Relaxed structures: amorphous Ag22Sb6Se72

A learned potential made each cell by melting and quenching, and DFT then relaxed it at 0 K.

A cell of the glass, with its volume free (Ag22Sb6Se72), relaxed in r2SCAN+rVV10:
100
Lattice="13.7806 0 0 0 13.7806 0 0 0 13.7806" pbc="T T T"
Se 1.515 1.487 0.099
Se 12.496 11.926 0.056
Se 11.746 1.309 0.249
Se 0.584 5.173 0.3
Se 9.706 9.719 0.272
Se 11.14 4.728 0.527
Ag 13.773 8.593 0.487
Ag 9.144 13.526 0.632
Se 3.427 0.4 0.888
Se 2.627 4.237 1.233
Se 8.418 6.726 1.48
Se 5.037 2.046 1.578
Se 5.205 8.665 1.569
Se 9.111 4.444 1.77
Se 13.545 1.637 1.878
Se 13.691 11.844 2.08
Sb 7.312 10.632 2.396
Ag 5.914 6.359 2.476
Se 3.309 9.552 2.562
Ag 1.44 7.649 2.819
Se 13.201 9.563 2.76
Se 3.379 5.754 2.874
Se 9.462 12.358 2.875
Se 9.804 7.789 3.106
Se 10.28 1.915 3.219
Se 13.154 6.165 3.366
Ag 12.029 13.598 3.498
Se 6.75 4.116 3.571
Se 1.796 2.582 3.845
Sb 7.998 0.527 3.915
Se 5.906 11.955 4.047
Ag 4.933 2.05 4.083
Ag 13.197 3.572 4.218
Se 8.264 9.033 4.396
Se 3.81 9.575 4.958
Se 2.688 12.987 4.999
Se 10.801 3.267 5.078
Ag 3.35 4.35 5.157
Se 1.105 0.915 5.38
Ag 6.048 8.147 5.429
Se 7.387 4.914 5.668
Se 13.247 6.456 5.674
Se 2.105 7.96 5.679
Sb 0.491 10.155 5.683
Se 12.24 12.453 5.884
Se 12.124 8.54 6.083
Se 5.263 5.83 6.313
Se 8.484 0.386 6.461
Se 10.408 11.081 6.527
Ag 7.273 11.765 6.462
Se 4.868 2.15 6.58
Ag 11.03 1.105 6.651
Sb 4.487 13.418 6.876
Ag 7.507 2.696 7.237
Se 2.153 3.31 7.469
Se 13.625 3.845 7.595
Se 7.029 9.462 7.652
Sb 4.606 10.072 8.202
Se 0.76 12.881 8.186
Se 1.186 10.527 8.279
Se 11.028 5.316 8.386
Se 12.591 1.898 8.583
Ag 11.78 7.796 8.619
Se 8.878 6.293 8.772
Se 10.387 11.564 8.823
Se 2.803 0.075 8.882
Ag 5.492 5.871 9.016
Se 7.554 4.372 9.379
Se 3.825 7.836 9.367
Se 3.1 4.171 9.481
Se 5.679 1.559 10.06
Se 11.319 9.777 10.124
Se 7.385 13.676 10.147
Ag 11.304 3.461 10.283
Ag 13.536 0.015 10.482
Se 5.265 11.296 10.483
Ag 0.067 9.731 10.59
Se 7.906 9.947 10.715
Se 9.318 1.047 10.824
Ag 9.898 7.574 10.981
Se 1.966 2.887 11.09
Se 3.175 12.236 11.303
Ag 8.108 5.082 11.931
Se 0.956 5.826 11.886
Se 7.148 8.107 11.905
Sb 4.362 8.438 11.91
Ag 3.816 1.17 11.951
Se 12.602 1.899 11.979
Se 10.682 5.193 12.047
Ag 6.198 2.871 12.203
Se 1.361 8.21 12.19
Se 0.364 11.9 12.183
Se 4.151 5.818 12.344
Se 9.121 11.363 12.506
Se 8.608 1.811 12.975
Se 11.351 8.369 13.088
Se 6.091 5.115 13.508
Se 3.527 11.353 13.563
Se 5.895 11.658 13.582
Ag 6.429 0.375 13.721

A cell of the glass, with its volume free (Ag22Sb6Se72), relaxed in r2SCAN+rVV10:
100
Lattice="13.7249 0 0 0 13.7249 0 0 0 13.7249" pbc="T T T"
Se 6.231 3.661 0.001
Se 2.476 4.722 0.088
Se 10.975 13.411 0.312
Se 3.494 1.109 0.391
Se 6.505 11.709 0.566
Ag 13.384 12.052 0.647
Se 10.095 3.114 0.797
Se 11.357 5.043 1.16
Se 2.087 8.92 1.159
Se 0.021 2.375 1.286
Se 4.383 8.42 1.318
Se 7.53 4.841 1.486
Se 9.181 10.957 1.478
Se 5.399 1.916 1.588
Se 12.209 8.388 1.632
Se 2.093 11.21 1.607
Ag 3.631 5.846 2.114
Sb 11.471 1.296 2.181
Ag 10.025 7.079 2.224
Se 8.076 8.981 2.214
Se 11.665 10.593 2.162
Ag 1.795 0.407 2.313
Ag 6.136 13.218 2.622
Se 6.09 5.91 3.087
Se 1.269 6.24 3.537
Ag 4.806 3.727 3.664
Se 3.841 13.055 3.926
Se 13.639 13.154 3.904
Se 2.529 2.581 3.953
Ag 5.089 8.412 4.055
Se 8.26 13.56 4.125
Sb 8.401 2.554 4.171
Ag 12.707 9.116 4.215
Se 7.331 9.745 4.312
Se 9.127 5.963 4.41
Sb 0.452 3.87 4.497
Se 3.707 10.899 4.801
Se 0.579 11.097 4.77
Se 1.782 7.575 5.411
Se 11.139 5.597 5.552
Ag 2.21 0.543 5.742
Se 6.476 3.118 5.662
Ag 7.525 7.638 5.809
Se 10.437 2.203 5.874
Se 6.777 12.997 5.877
Se 4.035 6.96 5.999
Se 10.38 10.833 5.956
Se 12.088 7.674 6.252
Se 13.627 0.549 7.074
Se 1.058 4.083 7.092
Se 3.876 11.284 7.137
Se 3.383 3.918 7.238
Se 9.889 8.861 7.213
Ag 1.273 11.898 7.322
Ag 12.052 12.208 7.292
Se 6.879 5.774 7.441
Se 9.843 3.63 7.602
Ag 6.431 1.458 7.698
Ag 0.303 6.489 7.713
Sb 8.501 12.173 7.661
Se 3.689 1.555 7.87
Ag 4.081 8.754 7.909
Se 7.454 9.832 7.863
Se 0.044 9.75 8.405
Se 8.803 1.877 8.909
Se 1.698 8.224 9.156
Se 0.051 1.273 9.343
Se 7.413 7.023 9.335
Se 6.276 12.943 9.402
Se 12.296 4.92 9.578
Ag 5.56 10.502 9.711
Se 10.73 6.545 10.01
Se 11.643 12.721 10.036
Se 5.551 4.11 10.068
Se 10.526 10.608 10.092
Se 3.152 1.439 10.184
Se 5.388 7.997 10.229
Sb 0.573 12.409 10.236
Se 3.41 5.08 10.266
Ag 12.257 8.645 10.574
Se 5.298 1.989 11.119
Se 8.851 2.696 11.121
Se 7.983 12.729 11.091
Ag 8.193 5.206 11.248
Se 0.264 5.122 11.389
Se 3.488 10.924 11.39
Sb 1.957 8.815 11.936
Se 8 9.182 11.909
Ag 10.968 1.605 12.145
Se 13.612 10.398 12.114
Se 3.729 6.079 12.407
Se 13.253 6.985 12.472
Se 9.96 10.424 12.505
Se 13.573 2.069 12.662
Ag 10.564 6.29 12.707
Se 0.993 13.685 12.679
Ag 5.397 9.627 12.818
Se 8.058 7.079 13.121
Se 7.148 13.63 13.06
Ag 3.8 12.269 13.623

A cell of the glass, with its volume free (Ag22Sb6Se72), relaxed in r2SCAN+rVV10:
100
Lattice="13.6203 0 0 0 13.6203 0 0 0 13.6203" pbc="T T T"
Se 5.203 6.102 0.012
Se 2.041 7.801 0.029
Se 5.128 9.378 0.138
Se 13.263 3.213 0.341
Se 11.702 8.15 0.25
Se 4.551 3.88 0.538
Ag 4.424 0.83 0.622
Se 3.97 11.561 0.646
Se 10.338 1.084 0.686
Se 8.526 10.79 0.862
Sb 12.866 0.645 0.982
Se 6.866 0.595 1.371
Se 1.748 11.256 1.437
Se 11.009 4.561 1.767
Se 6.727 8.98 1.757
Se 2.357 1.726 2.096
Se 12.139 11.167 2.102
Sb 7.315 4.741 2.167
Se 10.798 9.164 2.191
Se 2.146 7.108 2.299
Se 13.007 5.858 2.458
Se 9.418 6.234 2.657
Ag 9.262 1.009 2.994
Ag 4.572 7.929 3.188
Ag 1.053 9.421 3.202
Se 5.528 12.384 3.308
Ag 8.084 11.021 3.509
Se 12.866 0.84 3.678
Sb 2.644 3.789 3.671
Ag 1.816 13.405 3.707
Se 5.905 5.838 4.019
Se 8.169 3.088 4.068
Se 0.051 4.431 4.247
Ag 11.096 3.058 4.44
Se 4.544 10.551 4.415
Se 5.886 2.31 4.642
Sb 11.923 12.139 4.579
Se 9.484 12.8 4.759
Se 13.073 8.409 5.031
Ag 10.475 8.394 5.077
Se 7.908 8.894 5.145
Se 2.364 11.339 5.124
Se 6.261 0.129 5.269
Se 10.374 5.574 5.411
Se 2.908 2.093 5.66
Se 3.032 7.881 5.676
Ag 7.759 6.092 5.946
Se 3.012 5.68 6.367
Se 11.076 1.544 6.719
Ag 0.468 5.69 6.918
Se 13.462 9.723 6.942
Se 7.688 10.328 7.034
Se 3.05 12.392 7.146
Ag 1.256 0.809 7.247
Ag 4.666 3.244 7.19
Se 4.693 8.916 7.318
Se 8.585 3.17 7.456
Se 11.543 5.519 7.512
Se 9.871 10.902 7.587
Se 6.733 4.6 7.928
Se 10.686 8.661 7.971
Se 0.468 3.199 8.076
Sb 8.343 0.637 8.178
Se 5.623 0.837 8.403
Se 0.831 8.11 8.409
Se 12.942 13.203 8.395
Se 5.146 7.076 8.559
Sb 11.375 3.123 8.694
Se 8.757 7.507 8.711
Ag 3.039 10.554 8.875
Se 0.492 11.649 9.734
Se 3.691 4.125 9.868
Se 1.6 3.214 10.229
Se 9.699 6.074 10.335
Ag 3.257 6.672 10.325
Se 6.732 11.865 10.394
Se 2.992 0.084 10.508
Se 13.161 8.435 10.459
Se 9.204 1.083 10.611
Se 7.777 9.827 10.614
Se 5.094 1.295 10.658
Ag 5.59 8.424 10.98
Se 7.923 3.048 11.144
Se 3.08 9.23 11.066
Se 10.798 11.164 11.134
Se 12.909 6.261 11.235
Ag 4.315 11.522 11.347
Se 6.584 5.965 11.732
Se 12.185 3.246 11.869
Se 12.956 11.879 11.858
Se 1.581 5.93 12.232
Ag 9.768 9.096 12.311
Se 8.829 6.62 12.521
Ag 9.664 12.862 12.649
Se 2.324 0.705 12.685
Ag 9.77 3.48 13
Ag 2.201 3.354 13.097
Ag 0.222 9.785 13.267
Ag 6.796 2.618 13.36
Se 7.099 12.385 13.441

A cell of the glass, with its volume free (Ag22Sb6Se72), relaxed in r2SCAN+rVV10:
100
Lattice="13.7395 0 0 0 13.7395 0 0 0 13.7395" pbc="T T T"
Ag 5.449 3.623 0.149
Se 8.864 12.363 0.113
Se 5.078 11.166 0.172
Se 12.465 0.818 0.29
Se 9.304 3.104 0.412
Se 7.092 0.276 0.541
Se 4.207 6.132 0.647
Ag 1.224 11.559 0.762
Se 11.326 10.291 0.89
Se 13.511 5.691 0.951
Sb 9.989 8.083 0.977
Se 7.463 8.835 0.979
Se 0.863 0.294 1.25
Se 4.188 1.672 1.559
Se 7.214 4.358 1.983
Ag 1.993 3.033 2.148
Se 13.418 7.637 2.34
Se 11.299 0.892 2.359
Se 13.161 4.01 2.554
Ag 2.312 7.764 2.643
Ag 9.955 12.413 2.615
Se 10.718 4.761 2.686
Se 13.466 11.564 3.225
Ag 7.495 1.989 3.251
Se 6.92 11.935 3.32
Se 6.174 6.043 3.384
Se 2.288 5.272 3.6
Se 9.593 7.931 3.665
Ag 1.906 10.388 3.675
Se 4.602 12.704 3.759
Se 4.759 1.308 3.857
Se 4.16 9.205 3.858
Se 9.898 3.208 4.243
Se 10.024 10.208 4.235
Ag 13.027 0.246 4.291
Se 8.248 13.507 4.419
Se 4.433 4.976 4.541
Ag 11.98 6.737 4.451
Se 1.37 2.126 4.661
Se 12.402 9.97 4.691
Se 13.448 3.426 5.598
Ag 0.847 5.804 5.831
Ag 3.332 11.869 5.79
Se 0.992 12.865 6.047
Se 11.218 0.933 6.129
Se 9.108 4.511 6.054
Se 1.154 8.405 6.106
Sb 3.788 8.109 6.245
Se 6.839 8.228 6.307
Ag 9.488 9.94 6.744
Sb 6.456 10.752 6.84
Se 10.492 12.631 7.03
Se 12.1 6.496 7.066
Se 5.968 1.183 7.215
Se 5.748 4.864 7.208
Ag 0.054 10.427 7.186
Se 10.859 4.503 7.591
Se 1.744 0.707 7.673
Se 3.945 10.281 7.738
Se 4.509 3.039 7.805
Ag 12.882 2.103 7.914
Se 10.543 8.015 8.053
Se 2.038 5.223 8.319
Se 12.184 11.877 8.518
Se 5.222 13.368 8.737
Ag 7.555 7.844 8.764
Se 7.99 10.441 8.906
Se 7.29 5.227 9.141
Se 9.197 2.244 9.398
Se 0.651 3.897 9.569
Ag 12.037 9.477 9.589
Se 8.658 13.688 9.597
Se 1.643 13.214 9.7
Se 12.011 0.718 10.145
Ag 3.598 6.223 10.121
Se 0.123 7.598 10.279
Se 12.684 5.609 10.529
Se 6.589 13.643 10.71
Se 5.845 4.772 10.859
Se 4.699 8.454 10.913
Se 10.841 2.679 11.055
Sb 2.583 9.836 11.061
Se 0.469 0.875 11.15
Se 8.321 7.383 11.157
Se 13.157 11.021 11.519
Se 9.858 9.047 11.77
Se 3.959 11.988 11.971
Se 3.666 2.489 12.181
Se 9.214 4.91 12.569
Sb 7.413 10.4 12.616
Se 2.554 5.871 12.657
Ag 11.322 12.438 12.73
Se 7.656 1.992 12.811
Sb 13.025 8.823 12.874
Ag 11.544 5.79 13.04
Se 1.848 3.675 13.12
Ag 6.616 6.288 13.087
Ag 2.717 0.199 13.166
Se 1.861 9.244 13.634
Ag 4.714 8.568 13.677

A cell of the glass, with its volume free (Ag22Sb6Se72), relaxed in r2SCAN+rVV10:
100
Lattice="13.7062 0 0 0 13.7062 0 0 0 13.7062" pbc="T T T"
Se 11.179 11.851 0.414
Se 8.02 3.459 0.561
Ag 0.5 8.518 0.64
Ag 2.744 0.662 0.8
Se 3.231 11.833 0.916
Se 12.742 13.482 1.009
Se 11.686 7.703 1.148
Se 7.202 11.662 1.091
Ag 5.109 8.387 1.189
Se 13.373 4.104 1.376
Ag 9.141 13.3 1.57
Sb 3.877 3.769 1.665
Se 11.086 1.206 1.894
Se 5.1 1.511 1.951
Se 1.411 11.216 2.297
Se 8.311 10.007 2.508
Se 7.162 4.533 2.59
Se 8.473 6.476 2.589
Se 1.235 6.972 2.606
Se 3.549 6.937 2.937
Se 11.733 4.498 2.989
Se 0.979 1.168 3.219
Se 8.117 1.388 3.234
Se 6.306 9.028 3.472
Ag 12.054 6.935 3.585
Se 12.453 9.488 3.71
Se 2.347 2.959 3.876
Ag 12.247 1.925 4.091
Ag 4.001 1.034 4.405
Se 8.837 11.379 4.54
Se 2.114 11.46 4.537
Ag 4.646 10.714 4.614
Se 9.664 2.155 4.759
Se 9.255 6.778 4.837
Se 3.979 8.084 4.944
Se 12.189 12.745 4.949
Se 5.195 4.844 5.018
Se 5.735 13.039 5.109
Sb 0.839 8.958 5.284
Se 1.302 5.195 5.731
Sb 11.146 10.467 5.801
Se 6.113 2.868 5.869
Ag 6.747 6.775 5.927
Ag 9.875 4.611 6.108
Se 13.118 6.573 6.068
Ag 7.533 9.668 6.058
Se 13.017 2.284 6.573
Se 2.032 0.314 6.807
Ag 3.624 6.176 6.82
Se 9.358 12.723 7.03
Se 13.578 10.287 7.341
Sb 13.186 13.291 7.261
Ag 9.034 1.547 7.357
Se 4.391 10.045 7.379
Se 5.781 13.406 7.44
Se 7.542 3.649 7.543
Se 10.531 7.116 7.846
Se 11.244 3.156 7.851
Se 6.876 8.211 8.144
Ag 1.826 4.359 8.177
Se 7.469 11.871 8.177
Se 2.981 8.409 8.296
Ag 3.457 12.237 8.416
Se 1.528 1.754 8.748
Se 4.59 4.34 8.69
Se 8.599 6.85 9.046
Ag 12.414 8.598 9.132
Ag 4.905 6.804 9.45
Se 0.533 6.376 9.471
Ag 12.061 5.044 9.602
Se 10.277 10.422 9.657
Se 1.381 12.1 9.996
Se 8.412 1.042 10.183
Se 3.387 1.383 10.25
Se 0.91 9.847 10.587
Se 3.666 3.658 10.782
Se 9.824 4.434 10.802
Se 5.732 10.299 10.756
Ag 3.508 8.937 10.881
Se 12.016 0.675 10.958
Se 9.362 8.983 11.251
Se 4.595 12.273 11.319
Ag 11.234 11.935 11.486
Se 6.581 6.034 11.722
Se 11.345 7.82 11.747
Se 0.803 6.14 11.835
Se 8.157 13.013 11.792
Sb 9.955 2.177 12.007
Se 3.035 6.645 12.413
Se 13.664 0.986 12.589
Se 13.464 10.363 12.595
Ag 1.557 12.493 12.717
Se 6.258 3.842 12.758
Se 6.081 13.547 12.768
Se 12.189 4.073 13.007
Ag 6.888 9.83 13.01
Sb 10.34 5.912 13.406
Se 2.318 3.021 13.522
Se 2.985 8.871 13.485
Se 7.17 7.321 13.627

A cell of the glass, with its volume free (Ag22Sb6Se72), relaxed in r2SCAN+rVV10:
100
Lattice="13.729 0 0 0 13.729 0 0 0 13.729" pbc="T T T"
Se 6.952 6.078 0.073
Se 13.468 11.452 0.174
Se 7.492 13.362 0.177
Se 9.815 0.527 0.293
Ag 4.486 6.981 0.593
Sb 7.069 3.623 1.082
Se 12.762 1.816 1.312
Se 12.787 8.368 1.811
Sb 1.539 1.015 1.874
Se 4.605 3.521 1.888
Se 6.909 9.615 1.882
Ag 2.292 10.475 1.886
Se 10.142 4.661 2.06
Se 0.649 4.785 2.107
Ag 4.86 1.047 2.509
Se 2.274 6.398 2.594
Se 8.604 8.279 2.57
Se 4.916 12.234 2.645
Ag 10.537 2.212 2.885
Ag 12.121 6.067 2.877
Se 8.073 1.138 2.975
Se 4.913 8.512 2.967
Se 0.819 12.512 2.961
Se 12.007 10.17 3.1
Sb 8.693 12.396 3.168
Se 1.175 8.506 3.488
Se 8.421 5.04 3.624
Se 1.943 2.549 4.008
Ag 3.763 4.897 4.304
Se 5.834 6.901 4.315
Ag 2.947 11.669 4.526
Se 6.414 11.953 4.511
Se 11.762 0.845 4.789
Se 8.95 9.209 4.779
Ag 10.956 7.669 4.96
Ag 6.198 0.813 5.15
Ag 13.105 9.763 5.346
Se 10.423 12.685 5.271
Se 9.366 3.68 5.384
Se 2.851 9.15 5.387
Se 5.531 3.284 5.51
Ag 0.173 12.648 5.469
Se 13.277 3.811 5.678
Se 12.927 6.254 5.675
Se 1.832 1.294 6.011
Se 3.696 13.583 6.198
Se 5.899 8.022 6.519
Ag 8.531 7.287 6.562
Se 2.753 5.903 6.68
Se 11.846 2.373 6.818
Se 8.304 1.16 7.021
Se 1.215 9.355 7.113
Se 10.998 10.084 7.146
Se 8.858 4.829 7.32
Ag 2.202 3.541 7.55
Se 7.942 11.363 7.508
Ag 11.23 6.358 7.665
Ag 2.029 11.98 7.652
Se 5.096 2.931 7.778
Se 4.786 6.361 7.792
Se 13.342 13.014 8.038
Ag 0.673 6.958 8.134
Se 4.397 10.71 8.31
Se 5.976 12.462 8.284
Se 7.4 2.557 8.557
Ag 7.656 9.103 8.719
Se 10.3 8.499 8.818
Ag 9.463 12.979 8.821
Se 11.923 11.396 8.956
Se 11.746 4.37 9.377
Ag 12.815 1.669 9.66
Se 2.682 0.35 9.774
Se 1.52 2.46 9.826
Se 0.201 5.317 10.122
Se 8.328 5.873 10.168
Ag 12.421 7.581 10.209
Se 10.428 1.08 10.356
Se 6.007 8.266 10.523
Se 4.204 9.905 10.508
Se 4.681 1.113 10.665
Se 0.569 9.45 10.874
Se 2.715 6.309 11.018
Sb 6.112 5.015 11.516
Sb 10.151 4.69 11.593
Se 8.723 10.684 11.704
Se 7.354 12.621 11.704
Se 12.464 10.266 12.12
Se 10.881 13.353 12.173
Se 6.991 2.713 12.283
Se 7.264 9.022 12.405
Se 11.178 6.839 12.484
Ag 1.912 2.676 12.596
Se 0.895 13.068 12.616
Sb 1.415 7.782 12.76
Se 13.051 2.893 12.948
Se 3.355 4.916 12.895
Se 3.998 1.057 13.026
Se 3.204 12.556 13.057
Se 3.387 9.246 13.532
Ag 12.996 5.479 13.719
